Relaxed structures from a DFT study of interstitial Zn at the Frank partial of interstitial type in Si (Fd-3m)

They can include metastable forms and reference structures, such as a clean host or a free molecule. Learned potentials proposed many of the starting structures, and made any amorphous part.

The defect in the dipole's cell (Si624Zn, charge +2, net moment 0.3 μB), relaxed in r2SCAN:
625
Lattice="20.0514 -20.3168 -0.0005 20.2121 20.3168 -0.0013 0 0 15.3992" pbc="T T T"
Si 25.357 -12.4 0.018
Si 18.649 -9.754 0.013
Si 20.898 -9.011 0.034
Si 14.136 -6.762 0.037
Si 25.547 6.848 0.003
Si 18.802 9.019 0.034
Si 21.048 9.775 0.01
Si 14.339 12.388 0.015
Si 25.37 -10.058 0.054
Si 27.657 -9.539 0.097
Si 27.652 -7.16 0.109
Si 20.92 -6.661 0.074
Si 29.927 -6.614 0.11
Si 23.199 -5.98 0.095
Si 16.37 -5.894 0.062
Si 29.949 -4.233 0.134
Si 23.239 -3.604 0.134
Si 16.382 -3.515 0.113
Si 11.801 -2.805 0.115
Si 18.66 -2.737 0.123
Si 21.044 2.752 0.123
Si 27.906 2.838 0.113
Si 23.324 3.536 0.111
Si 16.457 3.602 0.135
Si 23.332 5.923 0.057
Si 16.5 5.976 0.095
Si 9.777 6.552 0.129
Si 18.778 6.669 0.073
Si 12.046 7.127 0.115
Si 12.042 9.507 0.097
Si 14.326 10.044 0.054
Si 25.526 -2.905 0.16
Si 18.711 -0.366 0.187
Si 20.986 0.378 0.185
Si 14.17 2.89 0.164
Si 9.76 4.156 0.174
Si 25.509 -0.482 0.272
Si 14.178 0.473 0.275
Si 11.916 -0.293 0.421
Si 27.759 0.282 0.448
Si 8.296 -1.333 1.466
Si 31.355 1.383 1.475
Si 6.008 -1.13 1.59
Si 33.648 1.158 1.599
Si 35.827 -1.946 1.739
Si 33.715 -1.108 1.657
Si 5.95 1.132 1.653
Si 3.839 1.961 1.734
Si 37.797 1.985 1.731
Si 22.08 18.354 1.728
Si 19.93 19.162 1.746
Si 19.734 -19.143 1.75
Si 17.559 -15.99 1.829
Si 19.755 -15.201 1.85
Si 6.382 -4.755 1.835
Si 8.502 -3.627 1.835
Si 31.194 3.705 1.834
Si 33.319 4.811 1.827
Si 19.933 15.216 1.849
Si 22.126 16.014 1.83
Si 24.115 -16.057 1.867
Si 26.441 -13.254 1.943
Si 13.093 -13.176 1.855
Si 19.751 -12.87 1.892
Si 15.276 -12.215 1.878
Si 21.987 -12.148 1.916
Si 15.278 -9.858 1.918
Si 10.813 -9.542 1.88
Si 17.505 -9.011 1.94
Si 10.857 -7.169 1.879
Si 33.332 -4.749 1.887
Si 35.624 -4.25 1.864
Si 26.701 3.735 1.945
Si 6.362 4.738 1.898
Si 26.7 6.143 1.925
Si 28.845 7.271 1.866
Si 22.196 9.039 1.939
Si 28.884 9.64 1.872
Si 24.42 9.908 1.914
Si 17.707 12.152 1.915
Si 24.428 12.263 1.879
Si 19.94 12.885 1.892
Si 13.256 13.241 1.94
Si 26.611 13.238 1.858
Si 28.74 -10.453 2.027
Si 22.004 -9.814 1.957
Si 24.282 -9.198 1.981
Si 31.006 -7.524 2.031
Si 24.298 -6.838 2.015
Si 17.519 -6.65 1.983
Si 26.583 -6.236 2.039
Si 12.982 -6.016 1.965
Si 19.78 -5.883 2.002
Si 12.969 -3.584 2.03
Si 19.809 -3.519 2.043
Si 15.231 -2.731 2.046
Si 19.888 3.531 2.042
Si 19.92 5.895 2.001
Si 13.113 6.198 2.044
Si 22.179 6.677 1.978
Si 15.393 6.82 2.017
Si 8.696 7.485 2.039
Si 15.414 9.183 1.982
Si 17.688 9.816 1.956
Si 10.961 10.418 2.026
Si 26.614 -3.832 2.069
Si 28.926 -3.288 2.085
Si 22.096 -2.796 2.061
Si 22.12 -0.413 2.119
Si 17.573 0.423 2.119
Si 17.6 2.798 2.062
Si 24.481 2.761 2.05
Si 10.794 3.152 2.133
Si 13.075 3.794 2.079
Si 15.307 -0.338 2.173
Si 24.386 0.349 2.161
Si 28.811 -0.895 2.389
Si 10.879 0.717 2.421
Si 8.825 -0.067 3.329
Si 30.869 -0.006 3.267
Si 5.03 -1.918 3.538
Si 34.635 1.958 3.535
Si 32.559 -1.629 3.599
Si 2.873 -1.153 3.642
Si 36.79 1.174 3.648
Si 7.152 1.597 3.572
Si 20.752 -18.338 3.675
Si 36.831 -1.141 3.659
Si 2.838 1.16 3.66
Si 34.513 4.249 3.744
Si 18.919 18.355 3.675
Si 20.828 -15.997 3.771
Si 23.046 -15.261 3.795
Si 16.472 -15.22 3.76
Si 16.43 -12.899 3.803
Si 23.075 -12.949 3.839
Si 18.642 -12.1 3.822
Si 11.983 -10.151 3.811
Si 14.141 -9.122 3.848
Si 9.709 -6.524 3.797
Si 5.179 -4.207 3.75
Si 9.728 -4.136 3.783
Si 32.252 -3.915 3.818
Si 7.443 3.882 3.819
Si 30.062 4.446 3.769
Si 30.058 6.77 3.794
Si 32.186 7.829 3.786
Si 25.579 9.21 3.844
Si 27.741 10.274 3.809
Si 21.051 12.116 3.82
Si 27.785 12.637 3.789
Si 23.261 12.932 3.801
Si 16.616 12.954 3.838
Si 16.641 15.27 3.793
Si 23.222 15.252 3.76
Si 18.857 16.012 3.769
Si 25.357 -12.4 3.869
Si 25.369 -10.058 3.906
Si 18.641 -9.762 3.864
Si 27.657 -9.539 3.95
Si 20.888 -9.025 3.886
Si 14.146 -6.741 3.888
Si 20.902 -6.68 3.925
Si 23.178 -6.018 3.947
Si 16.378 -5.883 3.913
Si 27.934 3.442 3.906
Si 23.331 5.927 3.908
Si 16.5 5.977 3.945
Si 18.778 6.669 3.923
Si 25.558 6.821 3.88
Si 18.801 9.02 3.884
Si 12.042 9.506 3.949
Si 21.048 9.775 3.861
Si 14.326 10.044 3.905
Si 14.339 12.387 3.867
Si 27.652 -7.159 3.966
Si 29.927 -6.608 3.976
Si 29.944 -4.222 4.019
Si 23.196 -3.656 3.983
Si 16.387 -3.508 3.964
Si 25.476 -2.99 4.011
Si 11.802 -2.805 3.966
Si 18.664 -2.733 3.974
Si 18.713 -0.363 4.037
Si 20.987 0.381 4.037
Si 21.04 2.753 3.971
Si 14.17 2.892 4.013
Si 23.315 3.545 3.957
Si 16.457 3.602 3.985
Si 9.759 4.156 4.024
Si 9.777 6.552 3.979
Si 12.046 7.127 3.966
Si 25.375 -0.593 4.13
Si 14.178 0.473 4.125
Zn 29.068 1.453 4.25
Si 11.916 -0.293 4.272
Si 27.668 -0.451 4.361
Si 8.296 -1.333 5.316
Si 6.008 -1.13 5.44
Si 33.66 1.152 5.433
Si 31.356 1.379 5.353
Si 33.725 -1.113 5.528
Si 5.95 1.132 5.503
Si 19.739 -19.144 5.597
Si 35.84 -1.945 5.589
Si 3.839 1.961 5.584
Si 37.803 1.985 5.578
Si 22.08 18.354 5.576
Si 19.931 19.162 5.594
Si 24.115 -16.057 5.718
Si 17.559 -15.99 5.681
Si 19.755 -15.201 5.701
Si 13.094 -13.169 5.713
Si 19.75 -12.871 5.744
Si 15.277 -12.213 5.735
Si 10.814 -9.543 5.739
Si 10.857 -7.17 5.736
Si 6.382 -4.755 5.685
Si 35.624 -4.249 5.716
Si 8.502 -3.627 5.686
Si 31.202 3.726 5.671
Si 6.362 4.738 5.748
Si 33.33 4.819 5.683
Si 28.843 7.271 5.739
Si 28.885 9.64 5.743
Si 24.428 12.263 5.731
Si 19.94 12.885 5.742
Si 26.611 13.238 5.71
Si 19.933 15.217 5.699
Si 22.127 16.014 5.68
Si 26.441 -13.254 5.794
Si 21.985 -12.149 5.767
Si 15.279 -9.856 5.772
Si 22.003 -9.816 5.809
Si 24.28 -9.201 5.835
Si 17.506 -9.01 5.794
Si 17.519 -6.649 5.836
Si 12.982 -6.017 5.817
Si 33.334 -4.754 5.751
Si 26.704 6.131 5.835
Si 22.18 6.677 5.831
Si 22.196 9.039 5.79
Si 15.414 9.183 5.832
Si 17.688 9.816 5.806
Si 24.42 9.908 5.769
Si 17.707 12.151 5.765
Si 13.258 13.237 5.795
Si 28.741 -10.453 5.879
Si 31.008 -7.526 5.891
Si 24.296 -6.842 5.871
Si 26.579 -6.241 5.899
Si 19.78 -5.882 5.855
Si 26.605 -3.841 5.938
Si 12.969 -3.584 5.882
Si 19.81 -3.518 5.897
Si 22.097 -2.794 5.915
Si 15.231 -2.731 5.896
Si 17.601 2.799 5.913
Si 24.484 2.761 5.873
Si 19.889 3.531 5.893
Si 26.715 3.716 5.902
Si 13.075 3.794 5.929
Si 19.92 5.895 5.851
Si 13.113 6.198 5.894
Si 15.393 6.82 5.868
Si 8.696 7.485 5.889
Si 10.962 10.416 5.879
Si 28.913 -3.313 6.026
Si 22.117 -0.411 5.973
Si 15.307 -0.338 6.023
Si 17.573 0.423 5.97
Si 24.382 0.354 6.036
Si 10.794 3.152 5.984
Si 10.878 0.717 6.271
Si 28.822 -0.939 6.393
Si 8.824 -0.066 7.18
Si 30.852 0.05 7.194
Si 5.029 -1.918 7.387
Si 32.533 -1.604 7.446
Si 7.151 1.598 7.422
Si 34.63 1.953 7.39
Si 20.751 -18.338 7.525
Si 2.873 -1.152 7.491
Si 36.836 -1.14 7.513
Si 2.838 1.161 7.509
Si 36.788 1.174 7.487
Si 18.923 18.355 7.525
Si 20.828 -15.998 7.621
Si 23.046 -15.262 7.646
Si 16.472 -15.22 7.613
Si 7.571 -7.673 7.646
Si 5.178 -4.207 7.601
Si 9.727 -4.134 7.635
Si 29.973 4.193 7.628
Si 34.514 4.246 7.601
Si 29.995 6.587 7.643
Si 32.13 7.742 7.641
Si 16.642 15.268 7.643
Si 23.222 15.252 7.611
Si 18.857 16.013 7.619
Si 16.434 -12.897 7.656
Si 23.075 -12.95 7.689
Si 25.357 -12.401 7.72
Si 18.646 -12.094 7.674
Si 11.959 -10.211 7.662
Si 18.649 -9.754 7.715
Si 14.12 -9.152 7.7
Si 20.897 -9.011 7.737
Si 14.136 -6.761 7.739
Si 9.709 -6.521 7.651
Si 32.251 -3.897 7.67
Si 7.443 3.882 7.669
Si 18.801 9.019 7.734
Si 25.574 9.225 7.707
Si 21.048 9.775 7.712
Si 27.737 10.284 7.668
Si 21.051 12.115 7.67
Si 14.34 12.386 7.721
Si 23.261 12.931 7.652
Si 16.617 12.953 7.687
Si 25.37 -10.059 7.758
Si 27.657 -9.541 7.803
Si 27.655 -7.162 7.822
Si 20.92 -6.66 7.776
Si 29.932 -6.627 7.847
Si 23.199 -5.979 7.797
Si 16.37 -5.894 7.764
Si 23.239 -3.603 7.836
Si 16.382 -3.515 7.815
Si 11.801 -2.805 7.817
Si 18.66 -2.737 7.826
Si 21.046 2.752 7.818
Si 27.912 2.837 7.783
Si 23.328 3.536 7.802
Si 16.457 3.602 7.835
Si 23.333 5.923 7.758
Si 16.5 5.977 7.795
Si 9.778 6.552 7.829
Si 18.778 6.668 7.773
Si 25.551 6.842 7.753
Si 12.046 7.127 7.817
Si 12.043 9.506 7.802
Si 14.327 10.043 7.757
Si 29.954 -4.251 7.915
Si 25.526 -2.904 7.865
Si 18.709 -0.365 7.888
Si 20.983 0.379 7.89
Si 14.17 2.891 7.863
Si 9.76 4.156 7.875
Si 25.515 -0.479 7.976
Si 14.178 0.473 7.975
Si 11.916 -0.293 8.122
Si 27.776 0.279 8.125
Si 8.294 -1.332 9.167
Si 31.375 1.352 9.176
Si 6.006 -1.129 9.29
Si 33.664 1.148 9.296
Si 19.732 -19.142 9.444
Si 35.843 -1.951 9.439
Si 33.735 -1.115 9.367
Si 5.949 1.133 9.353
Si 3.837 1.96 9.434
Si 37.796 1.985 9.425
Si 22.079 18.357 9.426
Si 19.93 19.164 9.446
Si 17.56 -15.99 9.532
Si 6.38 -4.752 9.537
Si 8.5 -3.625 9.536
Si 31.189 3.657 9.528
Si 33.306 4.793 9.532
Si 19.933 15.217 9.548
Si 22.125 16.018 9.527
Si 24.115 -16.058 9.568
Si 19.755 -15.199 9.551
Si 26.441 -13.255 9.644
Si 13.083 -13.195 9.562
Si 19.754 -12.869 9.594
Si 15.266 -12.223 9.583
Si 21.989 -12.144 9.617
Si 15.274 -9.865 9.621
Si 10.81 -9.559 9.586
Si 17.503 -9.013 9.643
Si 10.857 -7.181 9.583
Si 33.335 -4.743 9.599
Si 35.628 -4.253 9.567
Si 6.362 4.737 9.598
Si 28.84 7.229 9.578
Si 22.195 9.036 9.64
Si 28.888 9.61 9.583
Si 24.415 9.914 9.626
Si 17.707 12.151 9.614
Si 24.425 12.267 9.586
Si 19.939 12.886 9.591
Si 13.257 13.245 9.645
Si 26.608 13.242 9.563
Si 28.742 -10.454 9.73
Si 22.009 -9.809 9.658
Si 24.285 -9.188 9.683
Si 24.306 -6.825 9.719
Si 17.519 -6.653 9.684
Si 26.588 -6.215 9.744
Si 12.979 -6.023 9.667
Si 19.781 -5.881 9.704
Si 12.968 -3.588 9.731
Si 19.812 -3.518 9.745
Si 15.229 -2.734 9.746
Si 24.477 2.749 9.736
Si 19.892 3.53 9.741
Si 26.736 3.61 9.71
Si 19.92 5.894 9.701
Si 26.723 6.059 9.655
Si 13.114 6.196 9.743
Si 22.18 6.672 9.681
Si 15.393 6.82 9.718
Si 8.697 7.484 9.74
Si 15.414 9.182 9.683
Si 17.688 9.816 9.655
Si 10.964 10.412 9.736
Si 31.011 -7.532 9.754
Si 26.622 -3.806 9.78
Si 28.902 -3.174 9.835
Si 22.1 -2.79 9.764
Si 22.126 -0.413 9.819
Si 17.572 0.422 9.82
Si 17.602 2.797 9.762
Si 10.794 3.152 9.833
Si 13.076 3.792 9.779
Si 15.306 -0.34 9.873
Si 24.392 0.351 9.871
Si 28.813 -0.727 10.132
Si 10.878 0.718 10.121
Si 8.823 -0.065 11.029
Si 30.857 0.077 11.04
Si 5.027 -1.913 11.238
Si 34.641 1.944 11.243
Si 32.53 -1.588 11.283
Si 2.869 -1.151 11.343
Si 36.796 1.173 11.343
Si 7.149 1.598 11.272
Si 20.745 -18.337 11.375
Si 36.836 -1.141 11.363
Si 2.833 1.161 11.359
Si 34.508 4.236 11.447
Si 18.922 18.354 11.377
Si 20.829 -15.996 11.471
Si 23.047 -15.26 11.495
Si 16.465 -15.222 11.461
Si 16.431 -12.9 11.503
Si 23.078 -12.947 11.538
Si 18.644 -12.095 11.521
Si 11.957 -10.218 11.51
Si 14.118 -9.156 11.548
Si 9.707 -6.528 11.497
Si 5.175 -4.201 11.45
Si 9.727 -4.138 11.483
Si 32.249 -3.879 11.515
Si 7.443 3.881 11.519
Si 29.964 4.179 11.475
Si 29.989 6.573 11.492
Si 32.123 7.733 11.488
Si 25.582 9.192 11.543
Si 27.74 10.265 11.508
Si 21.049 12.116 11.52
Si 27.784 12.63 11.488
Si 23.254 12.941 11.5
Si 16.619 12.952 11.538
Si 16.646 15.266 11.493
Si 23.218 15.259 11.459
Si 18.86 16.012 11.469
Si 25.359 -12.396 11.568
Si 25.373 -10.053 11.606
Si 18.649 -9.755 11.564
Si 27.66 -9.531 11.649
Si 20.898 -9.009 11.585
Si 14.135 -6.765 11.587
Si 20.922 -6.659 11.625
Si 23.201 -5.974 11.645
Si 16.37 -5.895 11.612
Si 23.334 5.916 11.608
Si 16.5 5.975 11.645
Si 18.777 6.668 11.623
Si 25.567 6.794 11.58
Si 18.8 9.019 11.583
Si 21.046 9.774 11.561
Si 14.327 10.044 11.606
Si 14.341 12.389 11.569
Si 27.656 -7.148 11.665
Si 29.922 -6.574 11.678
Si 29.938 -4.171 11.725
Si 23.243 -3.598 11.685
Si 16.383 -3.516 11.663
Si 25.53 -2.892 11.712
Si 11.8 -2.808 11.666
Si 18.661 -2.738 11.674
Si 18.713 -0.366 11.737
Si 20.988 0.378 11.736
Si 21.044 2.75 11.67
Si 27.899 2.832 11.654
Si 14.171 2.89 11.713
Si 23.323 3.533 11.657
Si 16.458 3.601 11.685
Si 9.759 4.154 11.724
Si 9.778 6.55 11.679
Si 12.048 7.121 11.667
Si 12.046 9.497 11.651
Si 25.518 -0.468 11.824
Si 14.177 0.472 11.825
Si 11.915 -0.294 11.971
Si 27.775 0.304 11.978
Si 8.294 -1.332 13.014
Si 31.376 1.362 13.022
Si 6.007 -1.129 13.14
Si 33.663 1.151 13.148
Si 33.725 -1.112 13.214
Si 5.947 1.133 13.203
Si 19.734 -19.143 13.299
Si 35.834 -1.948 13.287
Si 3.835 1.961 13.283
Si 37.798 1.985 13.28
Si 22.078 18.357 13.28
Si 19.928 19.163 13.298
Si 24.115 -16.057 13.417
Si 17.559 -15.99 13.379
Si 19.755 -15.199 13.399
Si 13.083 -13.194 13.408
Si 19.754 -12.869 13.441
Si 15.266 -12.222 13.43
Si 10.809 -9.559 13.433
Si 10.857 -7.181 13.43
Si 6.38 -4.752 13.382
Si 33.334 -4.74 13.44
Si 35.627 -4.251 13.413
Si 8.5 -3.625 13.383
Si 31.19 3.664 13.377
Si 6.362 4.738 13.447
Si 33.307 4.796 13.38
Si 28.84 7.23 13.426
Si 28.888 9.611 13.431
Si 24.425 12.268 13.422
Si 19.939 12.885 13.442
Si 26.608 13.242 13.404
Si 19.933 15.217 13.399
Si 22.125 16.017 13.381
Si 26.441 -13.254 13.492
Si 21.989 -12.144 13.465
Si 15.275 -9.865 13.469
Si 22.009 -9.809 13.506
Si 24.286 -9.188 13.531
Si 17.503 -9.013 13.491
Si 17.519 -6.652 13.533
Si 12.979 -6.023 13.514
Si 19.92 5.894 13.55
Si 26.722 6.062 13.511
Si 22.18 6.673 13.527
Si 22.195 9.037 13.487
Si 15.414 9.182 13.532
Si 17.688 9.815 13.506
Si 24.414 9.915 13.453
Si 17.707 12.151 13.465
Si 13.256 13.248 13.49
Si 28.741 -10.453 13.575
Si 31.008 -7.526 13.575
Si 24.306 -6.825 13.566
Si 26.588 -6.213 13.591
Si 19.781 -5.881 13.552
Si 26.623 -3.805 13.625
Si 12.968 -3.588 13.58
Si 19.813 -3.518 13.594
Si 22.101 -2.79 13.612
Si 15.229 -2.734 13.595
Si 24.475 2.749 13.592
Si 17.602 2.797 13.612
Si 19.891 3.53 13.592
Si 26.733 3.613 13.572
Si 13.076 3.792 13.629
Si 13.114 6.195 13.595
Si 15.393 6.82 13.567
Si 8.697 7.485 13.588
Si 10.962 10.416 13.571
Si 28.901 -3.165 13.682
Si 22.125 -0.413 13.669
Si 15.306 -0.34 13.722
Si 17.573 0.422 13.668
Si 24.39 0.351 13.72
Si 10.794 3.151 13.683
Si 28.804 -0.717 13.987
Si 10.878 0.717 13.97
Si 8.824 -0.066 14.878
Si 30.85 0.09 14.886
Si 5.029 -1.918 15.087
Si 32.513 -1.588 15.13
Si 7.151 1.598 15.121
Si 34.634 1.949 15.096
Si 20.747 -18.338 15.227
Si 2.873 -1.152 15.193
Si 36.828 -1.141 15.211
Si 2.836 1.161 15.211
Si 36.789 1.173 15.197
Si 18.917 18.355 15.228
Si 20.827 -15.997 15.319
Si 23.046 -15.262 15.344
Si 16.47 -15.219 15.308
Si 16.435 -12.897 15.349
Si 7.571 -7.673 15.334
Si 9.708 -6.52 15.342
Si 5.178 -4.207 15.3
Si 9.727 -4.133 15.33
Si 29.97 4.191 15.323
Si 34.513 4.244 15.294
Si 29.994 6.586 15.341
Si 32.129 7.742 15.334
Si 27.737 10.284 15.347
Si 23.261 12.93 15.349
Si 16.642 15.268 15.342
Si 23.222 15.251 15.31
Si 18.857 16.012 15.319
Si 23.075 -12.949 15.387
Si 18.647 -12.094 15.369
Si 11.958 -10.211 15.358
Si 14.12 -9.152 15.396
Si 32.251 -3.885 15.36
Si 7.443 3.882 15.369
Si 25.572 9.228 15.378
Si 21.051 12.115 15.369
Si 16.617 12.953 15.387
